Relaxed point defects in TiCaAg2O4 (C2/c)

Each is one defect in a periodic cell, named by the atoms that it adds and removes. Nearby atoms may have rearranged, and its site needn't be the most stable one. Unless it was free, the lattice is the bulk crystal's, which may come from another functional.

One interstitial Ti atom (Ag20Ca10O40Ti11, charge +3, atomic moments summing to 0.8 μB), loosely relaxed in r2SCAN:
81
Lattice="-7.9508 -3.291 5.2393 3.4537 -3.291 10.5717 -6.4518 9.8729 -0.0311" pbc="T T T"
Ca -7.048 7.402 1.237
Ag -3.738 2.143 1.371
O -1.591 2.557 1.618
O -1.692 -0.535 1.988
O -6.31 3.938 3.224
O -6.368 7.698 3.467
O -6.415 1.054 3.568
Ag -4.34 4.206 3.803
Ag -10.855 7.441 3.784
Ti -1.166 -0.809 3.933
Ca -1.171 2.455 3.923
Ti -7.472 2.578 3.879
Ca -7.616 5.777 3.886
Ag -4.408 0.804 4.038
O -2.381 4.395 4.342
O -8.866 7.685 4.268
O -8.932 1.028 4.546
O -2.43 0.659 4.639
O -8.824 3.894 4.627
O -0.651 -0.644 5.822
O -6.946 2.771 5.795
O -13.558 5.862 5.863
O -6.98 -1.206 6.109
Ti -9.885 0.901 6.099
O -7.073 5.524 6.131
Ag -4.931 2.776 6.323
Ti -8.189 -2.61 6.518
Ag -4.948 -1.162 6.514
Ag 1.294 -0.864 6.458
Ti -8.257 4.154 6.508
Ag -11.57 5.701 6.466
Ca -1.868 -2.445 6.573
Ti -1.91 0.823 6.555
Ag -5.084 5.759 6.621
Ag -11.71 2.845 6.803
Ca -7.134 0.869 6.905
O -9.58 5.437 6.908
O -3.084 2.249 6.963
O -9.535 2.39 7.139
O -3.119 -0.673 7.277
O -3.13 5.893 7.273
O -7.856 -2.61 8.444
O -7.886 3.863 8.42
O -1.422 0.622 8.472
O -1.368 -2.22 8.841
O -7.785 1.068 9.01
Ag -5.89 -2.422 9.099
Ag -5.905 4.102 9.059
Ti -2.676 5.728 9.148
Ti -2.617 -0.854 9.216
Ca -2.601 2.451 9.217
Ca -9.094 5.731 9.174
Ti -9.078 2.465 9.286
Ag -12.339 4.199 9.264
Ag 0.6 -2.471 9.363
O -3.919 4.363 9.55
O -3.9 -2.208 9.568
Ag -5.841 0.845 9.612
O -3.843 0.65 9.942
O -10.36 3.92 9.867
O 2.557 -2.683 10.001
O -8.593 2.686 11.126
O -2.183 -0.691 11.18
O -8.555 -1.13 11.405
O -2.182 -4.365 11.469
O -2.211 2.249 11.502
Ca -3.489 -2.469 11.838
Ca -9.725 0.819 11.841
Ti -3.372 0.828 11.812
Ti -9.869 4.14 11.837
Ag -6.597 -0.853 11.921
Ag -6.677 2.455 11.866
Ag -0.201 -4.103 11.957
O -4.704 -4.404 12.255
O -4.697 2.137 12.259
O -4.672 -0.663 12.642
O -9.374 3.945 13.74
Ag -7.354 -2.514 14.088
O -9.322 1.109 14.101
Ca -4.207 -4.155 14.509
Ag -7.339 0.842 14.584

O in place of one Ag atom (Ag19Ca10O41Ti10, charge +1, atomic moments summing to 1.8 μB), loosely relaxed in r2SCAN:
80
Lattice="-7.9508 -3.291 5.2393 3.4537 -3.291 10.5717 -6.4518 9.8729 -0.0311" pbc="T T T"
Ag -3.594 2.415 1.218
Ca -6.828 7.414 1.271
Ti -0.357 0.798 1.383
Ag -3.576 5.713 1.374
O -1.604 2.211 1.707
O -1.661 -0.677 2.002
O -6.317 3.948 3.203
O -6.32 1.08 3.521
O -6.332 7.639 3.52
Ag -4.337 4.124 3.834
Ag -10.826 7.464 3.809
Ti -1.068 -0.817 3.917
Ti -7.563 2.471 3.919
Ca -7.617 5.753 3.911
Ag -4.335 0.855 4.004
Ag -4.359 7.373 4.023
O -8.795 1.091 4.323
O -2.339 4.343 4.315
O -8.846 7.692 4.299
O -2.371 0.689 4.646
O -8.845 3.93 4.616
O -7.068 2.667 5.836
O -13.55 5.937 5.798
O -0.645 -0.643 5.881
O -7.04 -1.097 6.178
O -7.104 5.506 6.163
Ag -11.59 5.704 6.405
Ag 1.312 -0.874 6.53
Ti -1.902 0.845 6.494
Ag -5.115 2.462 6.488
Ti -8.345 4.116 6.537
Ca -1.911 -2.444 6.569
Ca -8.292 0.837 6.563
Ag -5.115 5.738 6.647
Ag -5.083 -0.91 6.723
O -9.614 5.494 6.928
O -3.134 2.21 6.975
O -3.12 -0.617 7.332
O -9.567 2.634 7.264
O -3.149 5.947 7.278
O -7.855 -2.7 8.447
O -1.312 0.693 8.533
O -7.845 3.952 8.472
O -7.762 1.108 8.812
O -1.489 -2.236 8.879
O -5.266 -1.788 9.025
Ag -5.889 4.161 9.114
Ca -8.961 -0.843 9.184
Ti -2.421 -0.641 9.195
Ti -9.074 2.456 9.19
Ca -2.634 2.503 9.212
Ca -9.138 5.681 9.159
Ti -2.679 5.786 9.211
Ag 0.554 -2.485 9.35
Ag -5.795 0.897 9.33
O -4.093 -2.127 9.51
O -3.903 4.377 9.595
O 2.548 -2.657 9.943
O -3.84 0.623 9.91
O -10.347 3.9 9.897
O -2.12 -0.673 11.128
O -8.575 2.654 11.113
O -2.149 -4.364 11.424
O -8.576 -1.086 11.455
O -2.112 2.186 11.453
Ag -6.618 2.433 11.747
Ca -9.834 0.853 11.82
Ti -9.841 4.116 11.829
Ag -0.157 -4.178 11.927
Ca -3.359 -2.456 11.886
Ti -3.366 0.832 11.875
Ag -6.606 -0.826 11.997
O -4.636 -4.359 12.223
O -4.628 2.19 12.218
O -4.615 -0.653 12.557
O -9.335 3.947 13.733
O -9.339 1.11 14.073
Ag -7.315 -2.402 14.436
Ca -4.142 -4.143 14.507
Ag -7.355 0.879 14.554

O in place of one Ag atom (Ag19Ca10O41Ti10, charge -1), loosely relaxed in r2SCAN:
80
Lattice="-7.9508 -3.291 5.2393 3.4537 -3.291 10.5717 -6.4518 9.8729 -0.0311" pbc="T T T"
Ag -3.598 2.492 1.186
Ca -6.857 7.408 1.265
Ti -0.365 0.81 1.381
Ag -3.589 5.744 1.376
O -1.629 2.219 1.719
O -1.666 -0.685 1.994
O -6.317 3.957 3.23
O -6.349 7.639 3.504
O -6.328 1.073 3.658
Ag -10.842 7.469 3.813
Ti -1.081 -0.791 3.919
Ti -7.618 2.47 3.943
Ag -4.35 4.152 3.865
Ca -7.643 5.755 3.903
Ag -4.398 7.344 4.041
Ag -4.317 0.871 4.08
O -8.87 1.098 4.331
O -2.349 4.354 4.334
O -8.854 7.702 4.289
O -2.326 0.697 4.641
O -8.84 3.921 4.62
O -13.574 5.937 5.791
O -0.607 -0.65 5.861
O -7.084 2.676 5.879
O -7.101 -1.09 6.151
O -7.103 5.531 6.155
Ag -11.6 5.722 6.362
Ag 1.346 -0.86 6.532
Ag -5.096 -0.804 6.526
Ag -5.107 2.47 6.506
Ca -1.944 -2.423 6.565
Ca -8.321 0.842 6.565
Ti -1.846 0.848 6.558
Ti -8.321 4.135 6.575
Ag -5.112 5.744 6.635
O -9.619 5.472 6.86
O -3.101 2.253 6.952
O -3.114 -0.524 7.147
O -9.585 2.645 7.271
O -3.151 5.933 7.284
O -7.853 -2.688 8.438
O -1.419 0.604 8.509
O -7.897 4.022 8.499
O -4.205 -2.087 8.596
O -1.508 -2.219 8.85
O -7.803 1.143 8.793
Ti -2.784 -0.839 9.13
Ag -5.922 4.183 9.132
Ca -9.329 5.778 9.141
Ca -8.958 -0.836 9.197
Ag 0.538 0.831 9.173
Ca -2.626 2.44 9.208
Ti -9.096 2.48 9.191
Ti -2.702 5.766 9.211
Ag 0.509 -2.453 9.334
Ag -5.822 0.947 9.276
O -3.914 4.352 9.589
O 2.502 -2.675 9.937
O -3.891 0.632 9.921
O -10.387 3.9 9.915
O -4.059 -2.258 10.024
O -8.576 2.66 11.108
O -2.119 -0.604 11.153
O -2.127 -4.405 11.404
O -8.521 -1.05 11.456
O -2.122 2.218 11.46
Ca -9.799 0.857 11.832
Ag -6.617 2.43 11.754
Ti -9.84 4.133 11.833
Ag -0.138 -4.216 11.892
Ti -3.319 0.804 11.88
Ca -3.174 -2.449 12.001
Ag -6.552 -0.826 11.996
O -4.63 2.173 12.228
O -4.606 -4.35 12.259
O -4.578 -0.677 12.61
O -9.356 3.954 13.747
O -9.355 1.098 14.085
Ca -4.209 -4.147 14.512
Ag -7.358 0.845 14.546

O in place of one Ag atom (Ag19Ca10O41Ti10, charge -3), relaxed in r2SCAN:
80
Lattice="-7.9508 -3.291 5.2393 3.4537 -3.291 10.5717 -6.4518 9.8729 -0.0311" pbc="T T T"
Ca -6.879 7.402 1.245
Ag -3.602 2.359 1.278
O -1.616 2.182 1.778
O -1.734 -0.729 1.947
O 0.103 0.421 3.099
O -6.256 3.953 3.249
O -6.252 1.089 3.472
O -6.364 7.602 3.491
Ag -10.8 7.316 3.706
Ag -4.282 4.123 3.84
Ti -1.127 -0.803 3.874
Ag -4.227 0.974 3.92
Ti -7.498 2.455 3.91
Ca -7.607 5.725 3.885
Ag -4.384 7.41 3.992
O -8.742 1.034 4.273
O -8.867 7.632 4.26
O -2.293 0.697 4.616
O -8.821 3.909 4.609
O -13.534 5.873 5.747
O -0.662 -0.674 5.83
O -7.09 2.632 5.854
O -7.114 5.51 6.129
O -7.08 -1.137 6.192
O -0.724 2.21 6.377
Ag -11.588 5.691 6.396
Ca -1.955 -2.435 6.529
Ag 1.269 -0.899 6.544
Ca -8.388 0.802 6.533
Ag -5.163 2.398 6.544
Ti -8.349 4.11 6.528
Ca -1.968 4.094 6.528
Ti -8.324 -2.462 6.554
Ti -1.926 0.793 6.584
Ag -11.547 2.494 6.637
Ag -5.133 5.742 6.617
O -9.613 5.49 6.913
O -3.198 2.175 7.014
O -9.592 2.666 7.214
O -3.169 5.924 7.246
O -3.13 -0.649 7.323
Ag -5.408 -1.422 7.839
O -7.832 3.981 8.44
O -1.298 0.615 8.501
O -1.292 -2.236 8.743
O -7.773 1.258 8.665
Ag -5.847 4.082 9.068
Ti -2.613 -0.872 9.185
Ca -2.498 2.428 9.21
Ti -9.049 2.451 9.164
Ti -2.634 5.741 9.19
Ca -9.052 5.76 9.159
Ag 0.671 -2.414 9.252
Ca -8.512 -0.906 9.315
Ag -5.724 1.097 9.261
O -10.234 1.023 9.523
O -3.753 -2.235 9.558
O -3.853 4.332 9.557
O -6.381 -0.996 9.787
O 2.613 -2.647 9.9
O -10.368 3.961 9.877
O -3.736 0.672 9.956
O -8.601 2.635 11.087
O -2.1 -0.696 11.201
O -2.213 -4.356 11.449
O -2.099 2.237 11.48
Ag -6.626 2.381 11.743
Ca -3.554 -2.445 11.781
Ti -3.311 0.792 11.838
Ti -9.904 4.116 11.779
Ag -0.223 -4.19 11.914
Ag -6.596 -0.761 11.982
O -4.616 2.17 12.218
O -4.684 -4.404 12.297
O -4.569 -0.595 12.627
O -9.319 3.892 13.688
O -9.31 1.098 13.999
Ag -7.282 -2.435 14.314
Ca -3.968 -4.153 14.525
Ag -7.31 0.814 14.453

O in place of one Ag atom (Ag19Ca10O41Ti10, charge -2, atomic moments summing to 0.9 μB), relaxed in r2SCAN:
80
Lattice="-7.9508 -3.291 5.2393 3.4537 -3.291 10.5717 -6.4518 9.8729 -0.0311" pbc="T T T"
Ca -6.871 7.438 1.228
Ag -3.616 2.368 1.26
O -1.627 2.187 1.791
O -1.711 -0.687 1.981
O -6.259 3.959 3.206
O -6.258 1.116 3.431
O -6.348 7.639 3.48
Ag -10.786 7.332 3.684
Ag -4.276 4.115 3.806
Ti -1.153 -0.816 3.864
Ag -4.226 1.002 3.888
Ti -7.497 2.465 3.884
Ca -7.576 5.736 3.867
O -8.754 1.06 4.245
O -8.847 7.653 4.258
O -2.28 0.732 4.6
O -8.824 3.94 4.595
O -13.519 5.903 5.73
O -0.65 -0.645 5.811
O -7.092 2.642 5.815
O -7.111 -1.083 6.144
O -7.101 5.522 6.118
O -0.711 2.255 6.394
Ag -11.579 5.654 6.405
Ti -8.289 -2.396 6.494
Ca -1.942 -2.425 6.529
Ag 1.284 -0.897 6.502
Ca -8.389 0.811 6.512
Ag -5.159 2.424 6.5
Ti -8.339 4.122 6.507
Ca -1.983 4.129 6.517
Ti -1.938 0.807 6.564
Ag -11.541 2.482 6.613
Ag -5.123 5.755 6.614
O -9.592 5.498 6.908
O -3.194 2.19 6.979
O -9.586 2.67 7.212
O -3.16 5.957 7.238
O -3.086 -0.603 7.289
O -7.767 -2.818 8.326
O -7.805 3.956 8.416
O -1.309 0.635 8.519
O -7.753 1.215 8.674
Ag -5.724 -2.667 8.813
O -1.306 -2.198 8.756
Ag -5.827 4.064 9.041
Ti -2.608 -0.814 9.115
Ti -9.036 2.453 9.143
Ag -5.725 0.984 9.213
Ca -2.523 2.457 9.188
Ag -12.294 4.176 9.186
Ca -8.981 5.751 9.15
Ag 0.663 -2.398 9.261
Ca -8.583 -0.886 9.308
O -3.792 -2.26 9.478
O -10.225 1.025 9.504
O -3.847 4.362 9.541
O 2.616 -2.622 9.888
O -3.759 0.669 9.908
O -10.332 3.966 9.85
O -6.41 -1.093 10.066
O -8.588 2.645 11.07
O -2.118 -0.681 11.16
O -2.19 -4.33 11.442
O -2.103 2.244 11.453
Ca -3.547 -2.418 11.745
Ag -6.612 2.414 11.709
Ti -3.316 0.812 11.811
Ti -9.875 4.133 11.761
Ag -0.205 -4.127 11.93
O -4.671 -4.385 12.249
Ag -6.675 -0.695 12.157
O -4.612 2.195 12.191
O -4.608 -0.572 12.592
O -9.305 3.915 13.668
O -9.305 1.115 13.992
Ag -7.302 -2.457 14.37
Ti -10.57 2.474 14.415
Ca -3.968 -4.123 14.484
Ag -7.325 0.875 14.512

O in place of one Ca atom (Ag20Ca9O41Ti10, charge -2), loosely relaxed in r2SCAN:
80
Lattice="-7.9508 -3.291 5.2393 3.4537 -3.291 10.5717 -6.4518 9.8729 -0.0311" pbc="T T T"
Ag -3.633 2.34 1.165
Ti -0.348 0.773 1.293
Ca -6.841 7.37 1.262
Ag -3.651 5.823 1.387
O -1.698 1.969 1.585
O -1.633 -0.757 2.027
O -6.324 3.94 3.189
O -6.329 7.637 3.519
O -6.346 1.068 3.557
Ca -1.182 2.5 3.726
Ag -4.383 4.157 3.847
Ag -10.836 7.444 3.846
Ti -1.13 -0.844 3.913
Ca -7.582 5.728 3.936
Ag -4.357 0.847 4.004
Ti -7.618 2.431 4.006
O -2.412 4.406 4.342
O -8.838 7.656 4.317
O -2.385 0.654 4.608
O -8.855 3.953 4.622
O -0.617 -0.633 5.84
O -7.054 2.757 5.81
O -13.521 5.821 5.773
O -6.992 -1.292 6.18
O -7.075 5.52 6.171
Ag -11.546 5.723 6.438
Ag 1.334 -0.838 6.522
Ti -1.872 0.846 6.51
Ag -5.126 2.46 6.47
Ti -8.362 4.062 6.546
Ca -1.827 -2.438 6.583
Ag -5.058 -0.926 6.645
Ag -5.088 5.709 6.639
O -3.125 2.213 6.941
O -9.545 5.594 6.918
O -3.118 -0.647 7.284
O -9.738 2.942 7.285
O -3.124 5.917 7.275
O -8.194 1.122 7.991
O -7.842 -2.674 8.484
O -1.358 0.624 8.454
O -7.806 3.905 8.495
O -1.358 -2.218 8.841
Ag -5.875 -2.458 9.12
Ti -9.103 2.469 9.106
Ag -5.841 4.103 9.098
Ti -2.609 -0.836 9.201
Ca -2.546 2.441 9.185
Ca -9.084 5.731 9.166
Ti -2.624 5.745 9.196
Ag 0.632 -2.492 9.289
Ag -12.293 4.15 9.254
Ag -5.705 0.854 9.449
O -7.718 1.007 9.392
O -3.88 -2.201 9.604
O -3.853 4.32 9.572
O 2.588 -2.72 9.912
O -3.76 0.653 9.903
O -10.343 3.954 9.903
O -2.125 -0.673 11.148
O -8.605 2.726 11.133
O -8.572 -1.103 11.357
O -2.133 2.188 11.443
O -2.146 -4.34 11.462
Ca -9.78 0.844 11.76
Ag -6.648 2.491 11.799
Ca -3.412 -2.45 11.886
Ag -6.588 -0.873 11.899
Ti -3.373 0.797 11.888
Ti -9.834 4.133 11.852
Ag -0.149 -4.158 11.952
O -4.646 2.183 12.241
O -4.648 -4.364 12.307
O -4.628 -0.623 12.54
O -9.347 3.968 13.769
O -9.299 1.08 13.997
Ag -7.377 -2.443 14.341
Ag -7.333 0.875 14.521
Ca -4.205 -4.066 14.648
O -5.429 -2.148 14.774

O in place of one Ca atom (Ag20Ca9O41Ti10, charge -4), loosely relaxed in r2SCAN:
80
Lattice="-7.9508 -3.291 5.2393 3.4537 -3.291 10.5717 -6.4518 9.8729 -0.0311" pbc="T T T"
O -5.661 8.743 0.438
Ag -3.473 2.356 1.055
Ti -0.275 0.515 1.219
Ca -7.058 7.258 1.209
O -1.43 2.046 1.251
O -1.699 -0.786 2.008
O -6.285 3.973 3.208
O -6.358 7.667 3.453
O -6.387 1.128 3.672
Ag -4.287 4.108 3.737
Ag -10.866 7.368 3.825
Ti -1.173 -0.804 3.922
Ti -7.629 2.553 4.023
Ca -7.528 5.767 3.958
Ag -4.385 7.462 3.997
Ag -4.392 0.891 4.095
O -8.93 1.306 4.28
O -8.871 7.634 4.288
O -2.431 0.589 4.639
O -8.912 4.073 4.609
Ca -7.639 -0.475 4.841
O -0.652 -0.689 5.838
O -7.059 3.001 5.774
O -6.662 -2.049 6.157
O -7.166 5.644 6.2
Ag -11.657 5.582 6.404
Ag 1.284 -0.865 6.544
Ti -1.857 0.863 6.478
Ca -2.007 -2.415 6.578
Ag -5.218 2.389 6.607
Ag -11.528 2.478 6.602
Ti -8.416 4.127 6.56
Ag -5.166 5.748 6.62
O -7.01 0.452 6.849
O -3.102 2.203 6.922
Ag -5.153 -0.371 7.001
O -9.679 5.579 6.974
O -3.191 5.865 7.217
O -9.594 2.769 7.286
O -3.119 -0.637 7.364
Ca -8.517 -0.357 8.358
O -7.914 -2.672 8.482
O -1.336 0.604 8.476
O -7.896 4.09 8.496
O -1.385 -2.241 8.849
Ag -5.916 4.137 9.043
Ag -5.923 -2.421 9.136
Ti -2.675 5.642 9.122
Ti -2.608 -0.841 9.241
Ca -2.519 2.408 9.173
Ti -9.101 2.61 9.215
Ca -9.198 5.797 9.23
Ag 0.628 -2.558 9.256
O -7.702 1.48 9.338
Ag -5.726 1.027 9.402
O -10.238 1.056 9.362
O -3.928 4.188 9.481
O -3.924 -2.157 9.701
O 2.596 -2.856 9.852
O -10.406 3.988 9.948
O -3.768 0.646 9.958
O -2.07 -0.7 11.207
O -8.693 2.789 11.23
O -8.529 -1.132 11.357
O -2.207 -4.311 11.516
O -2.128 2.202 11.469
Ca -9.812 0.787 11.602
Ag -6.721 2.426 11.849
Ag -6.563 -0.852 11.892
Ti -3.343 0.783 11.891
Ag -0.212 -4.169 11.956
Ca -3.443 -2.47 12.023
Ti -9.911 4.165 11.976
O -4.721 -4.355 12.349
O -4.695 2.088 12.284
O -4.613 -0.611 12.569
O -9.327 1 13.841
O -9.386 3.874 13.791
Ag -7.385 -2.373 14.37
Ag -7.376 0.896 14.45

O in place of one Ca atom (Ag20Ca9O41Ti10, charge -3, atomic moments summing to 0.9 μB), loosely relaxed in r2SCAN:
80
Lattice="-7.9508 -3.291 5.2393 3.4537 -3.291 10.5717 -6.4518 9.8729 -0.0311" pbc="T T T"
Ag -3.578 2.334 1.128
Ca -6.96 7.278 1.243
Ti -0.353 0.597 1.264
O -1.599 1.957 1.461
O -1.67 -0.804 2.012
O -6.305 3.954 3.221
O -6.356 7.629 3.5
O -6.345 1.093 3.624
Ag -4.327 4.136 3.799
Ag -10.863 7.388 3.828
Ti -1.148 -0.835 3.926
Ag -4.339 0.905 4.03
Ti -7.616 2.472 4.045
Ca -7.583 5.734 3.954
Ag -4.379 7.451 4.033
O -8.885 1.191 4.252
O -8.873 7.651 4.303
Ca -7.61 -0.708 4.408
O -2.369 0.656 4.598
O -8.891 3.988 4.639
O -13.6 5.568 5.713
O -0.636 -0.669 5.846
O -7.047 2.873 5.833
O -6.723 -1.913 6.111
O -7.147 5.602 6.19
Ti -1.819 0.893 6.45
Ag -11.639 5.639 6.412
Ag -5.098 2.553 6.483
Ca -1.98 -2.417 6.576
Ag 1.305 -0.855 6.584
Ag -11.533 2.474 6.627
Ti -8.389 4.107 6.573
Ag -5.148 5.752 6.628
O -7.184 0.106 6.81
O -3.07 2.237 6.918
Ag -5.179 -0.284 6.971
O -9.651 5.567 6.956
O -3.173 5.898 7.247
O -3.143 -0.597 7.316
O -9.612 2.78 7.305
O -1.328 0.646 8.432
O -7.865 -2.722 8.479
O -7.872 4.071 8.502
Ca -8.729 -0.549 8.67
O -1.401 -2.197 8.826
Ag -5.895 -2.452 9.102
Ag -5.899 4.154 9.076
Ti -2.645 -0.811 9.192
O -7.73 1.405 9.182
Ca -2.523 2.423 9.181
Ti -9.098 2.582 9.192
Ti -2.677 5.674 9.162
Ca -9.167 5.795 9.211
Ag 0.604 -2.499 9.26
Ag -5.759 1.038 9.43
O -10.279 1.083 9.44
O -3.908 4.235 9.52
O -3.921 -2.154 9.653
O 2.564 -2.791 9.879
O -3.795 0.668 9.939
O -10.393 4.006 9.967
O -8.521 -1.073 11.245
O -2.114 -0.674 11.17
O -8.65 2.785 11.21
O -2.197 -4.301 11.502
O -2.114 2.183 11.469
Ca -9.796 0.841 11.667
Ag -6.688 2.462 11.841
Ag -6.563 -0.827 11.873
Ti -3.351 0.78 11.9
Ti -9.887 4.177 11.949
Ag -0.192 -4.164 11.956
Ca -3.443 -2.442 11.962
O -4.678 2.117 12.273
O -4.688 -4.333 12.429
O -4.623 -0.614 12.585
O -9.391 3.939 13.805
O -9.318 1.045 13.904
Ag -7.364 -2.403 14.34
Ag -7.361 0.878 14.49

O in place of one Ca atom (Ag20Ca9O41Ti10, charge +1, atomic moments summing to 0.9 μB), loosely relaxed in r2SCAN:
80
Lattice="-7.9508 -3.291 5.2393 3.4537 -3.291 10.5717 -6.4518 9.8729 -0.0311" pbc="T T T"
Ag -3.523 5.315 1.112
Ag -3.603 2.405 1.182
Ca -6.908 7.438 1.252
O -1.577 2.511 1.669
O -1.649 -0.528 2.025
O -6.29 3.98 3.184
O -6.314 1.107 3.533
O -6.331 7.713 3.491
Ag -10.861 7.485 3.826
Ti -1.136 -0.796 3.938
Ti -7.566 2.473 3.92
Ag -4.344 4.189 3.866
Ca -7.584 5.789 3.852
Ag -4.322 0.896 4.005
O -8.854 7.702 4.263
O -2.371 4.385 4.428
O -2.347 0.725 4.632
O -8.812 3.976 4.627
O -7.016 2.723 5.789
O -0.656 -0.654 5.866
O -13.508 5.882 5.853
O -7.037 5.579 6.108
O -6.966 -1.213 6.195
Ti -8.125 4.152 6.447
Ti -8.113 -2.55 6.541
Ag 1.296 -0.85 6.537
Ti -1.871 0.845 6.55
Ag -5.107 2.407 6.471
Ag -11.535 5.648 6.474
Ca -1.965 -2.451 6.553
Ag -5.057 5.762 6.633
Ag -5.055 -0.785 6.702
O -8.812 0.562 6.667
O -9.554 5.377 6.911
O -3.125 2.21 6.97
O -9.539 1.644 7.084
O -3.097 -0.612 7.301
O -3.125 5.942 7.318
O -7.974 3.772 8.364
O -7.806 -2.627 8.491
O -1.367 0.662 8.51
O -1.348 -2.241 8.796
Ag -5.938 4.032 9.033
Ag -5.838 -2.435 9.13
Ca -8.952 -0.757 9.167
Ti -2.582 -0.846 9.218
O -7.726 1.135 9.213
Ca -2.649 2.472 9.214
Ca -9.084 5.689 9.164
Ti -2.671 5.783 9.196
Ag 0.624 -2.478 9.345
Ag -12.298 4.162 9.272
Ag -5.755 0.825 9.389
Ti -8.998 2.403 9.407
O -3.844 -2.226 9.586
O -3.947 4.411 9.57
O -3.798 0.627 9.917
O 2.579 -2.625 10.034
O -10.342 3.926 9.95
O -2.108 -0.67 11.144
O -8.587 2.691 11.248
O -2.104 2.266 11.449
O -2.144 -4.355 11.47
O -8.533 -1.085 11.459
Ag -6.605 2.47 11.819
Ca -3.418 -2.45 11.864
Ag -6.55 -0.821 11.921
Ca -9.8 0.82 11.889
Ti -3.328 0.835 11.855
Ti -9.876 4.196 11.894
Ag -0.162 -4.059 11.975
O -4.607 2.209 12.199
O -4.681 -4.343 12.329
O -4.594 -0.577 12.524
O -9.391 4.007 13.809
O -9.34 1.128 14.124
Ag -7.374 -2.334 14.232
O -5.44 -2.082 14.639
Ag -7.341 0.888 14.596
Ca -4.199 -4.002 14.651

O in place of one Ti atom (Ag20Ca10O41Ti9, charge -2), loosely relaxed in r2SCAN:
80
Lattice="-7.9508 -3.291 5.2393 3.4537 -3.291 10.5717 -6.4518 9.8729 -0.0311" pbc="T T T"
Ca -6.849 7.608 1.291
O -1.537 2.489 1.639
O -1.797 -0.739 2.264
O -6.314 3.954 3.218
O -6.34 7.586 3.54
O -6.362 1.05 3.601
Ag -4.338 4.14 3.827
Ag -10.831 7.406 3.837
Ti -7.575 2.494 3.896
Ca -7.618 5.771 3.92
Ti -1.122 -0.831 3.968
Ag -4.352 7.404 4.007
Ag -4.373 0.809 4.103
O -2.329 4.317 4.244
O -8.847 1.135 4.32
O -8.886 7.572 4.452
O -8.847 3.946 4.642
O -2.402 0.669 4.713
O -13.374 5.806 5.582
O -7.014 2.763 5.805
O -7.191 -0.928 6.141
O -0.731 -0.702 6.069
O -7.097 5.556 6.19
Ag -11.538 5.69 6.39
Ag -5.077 2.5 6.484
Ca -1.995 -2.444 6.642
Ag 1.281 -0.89 6.556
Ti -1.853 0.807 6.596
Ca -8.226 1.059 6.55
Ag -11.532 2.488 6.614
Ti -8.324 4.185 6.56
Ag -5.071 5.734 6.585
O -8.335 -1.725 6.684
Ag -5.223 -0.933 6.903
O -3.125 2.205 6.999
O -9.603 5.489 7.01
O -3.067 5.897 7.097
O -9.574 2.688 7.255
O -3.221 -0.631 7.39
O -7.799 3.94 8.458
O -1.384 0.644 8.555
O -7.785 1.085 8.789
O -1.406 -2.193 8.877
O -7.747 -2.851 9.031
Ag 0.573 -2.508 9.145
Ca -8.914 -0.955 9.116
Ag -5.836 4.123 9.09
Ti -9.084 2.462 9.187
Ca -2.591 2.485 9.226
Ca -9.053 5.737 9.225
Ti -2.634 5.769 9.21
Ti -2.632 -0.8 9.257
Ag -5.811 0.894 9.314
Ag -5.816 -2.516 9.361
O 2.516 -2.804 9.463
O -3.868 4.317 9.605
O -3.844 -2.208 9.684
O -10.319 3.921 9.842
O -3.865 0.668 9.976
O -8.549 2.649 11.057
O -2.098 -0.621 11.184
O -2.128 -4.373 11.444
O -8.555 -1.122 11.421
O -2.117 2.262 11.491
Ag -0.076 -0.974 11.562
Ca -9.805 0.791 11.742
Ag -6.604 2.475 11.758
Ti -9.87 4.088 11.819
Ca -3.31 -2.457 11.911
Ag -6.57 -0.864 11.929
Ti -3.345 0.893 11.871
Ag -0.192 -4.161 12.045
O -4.64 -4.357 12.194
O -4.612 2.242 12.238
O -4.605 -0.635 12.575
O -9.325 3.976 13.691
O -9.293 1.009 13.893
Ag -7.382 -2.385 14.42
Ca -4.31 -4.2 14.479
Ag -7.346 0.841 14.495

O in place of one Ti atom (Ag20Ca10O41Ti9, charge -4), loosely relaxed in r2SCAN:
80
Lattice="-7.9508 -3.291 5.2393 3.4537 -3.291 10.5717 -6.4518 9.8729 -0.0311" pbc="T T T"
Ag -3.845 2.637 1.224
Ca -6.824 7.569 1.282
O -2.042 3.052 1.887
O -1.842 -0.872 2.265
O -6.36 3.996 3.196
O -6.322 1.17 3.407
O -6.344 7.54 3.538
O 0.172 0.417 3.641
Ca -1.06 2.287 3.731
Ti -7.522 2.462 3.908
Ag -4.396 4.183 3.853
Ca -7.674 5.755 3.922
Ag -10.833 7.401 3.928
Ti -1.122 -0.854 3.95
Ag -4.356 7.392 4.011
Ag -4.389 0.739 4.079
O -8.794 1.123 4.312
O -2.402 4.381 4.317
O -8.869 7.562 4.533
O -2.383 0.609 4.721
O -8.868 3.954 4.678
O -13.319 5.718 5.585
O -6.512 -0.401 5.743
O -6.998 2.752 5.79
O -0.644 -0.714 6.03
O -7.052 5.503 6.171
Ag -11.489 5.669 6.422
Ag -5.046 2.442 6.464
O -8.933 -1.194 6.637
Ag 1.314 -0.927 6.581
Ti -1.783 0.78 6.579
Ca -8.102 0.884 6.575
Ag -11.522 2.463 6.606
Ti -8.316 4.129 6.557
Ag -5.045 5.667 6.592
Ca -1.831 -2.491 6.692
Ag -4.86 -0.68 6.673
O -3.069 2.157 6.987
O -9.543 5.499 7.032
O -3.055 5.838 7.122
O -9.541 2.683 7.253
O -3.006 -0.682 7.405
O -7.779 3.921 8.476
O -1.311 0.626 8.583
O -7.837 1.063 8.867
O -1.357 -2.227 8.966
Ag -5.814 4.076 9.092
Ag -5.839 -2.514 9.183
Ti -9.12 2.439 9.169
Ca -2.558 2.433 9.215
Ca -9.025 5.706 9.245
Ti -2.598 5.705 9.217
Ag 0.608 -2.547 9.291
Ti -2.61 -0.844 9.268
Ag -5.838 0.854 9.278
O 2.545 -2.918 9.53
O -3.865 -2.241 9.597
O -3.842 4.24 9.6
O -3.883 0.666 9.922
O -10.332 3.939 9.861
O -8.567 2.665 11.071
O -2.294 -0.687 11.198
O -8.53 -1.145 11.339
O -2.195 -4.351 11.481
O -2.134 2.209 11.485
Ca -9.76 0.757 11.722
Ag -6.628 2.499 11.735
Ca -3.532 -2.496 11.869
Ag -6.597 -0.837 11.905
Ti -3.431 0.881 11.856
Ti -9.873 4.057 11.862
Ag -0.247 -4.207 12.065
O -4.649 2.269 12.225
O -4.668 -4.435 12.308
O -4.678 -0.585 12.573
O -9.306 3.901 13.706
O -9.267 0.943 13.871
Ag -7.324 -2.387 14.451
Ag -7.341 0.81 14.515
Ca -4.293 -4.28 14.688
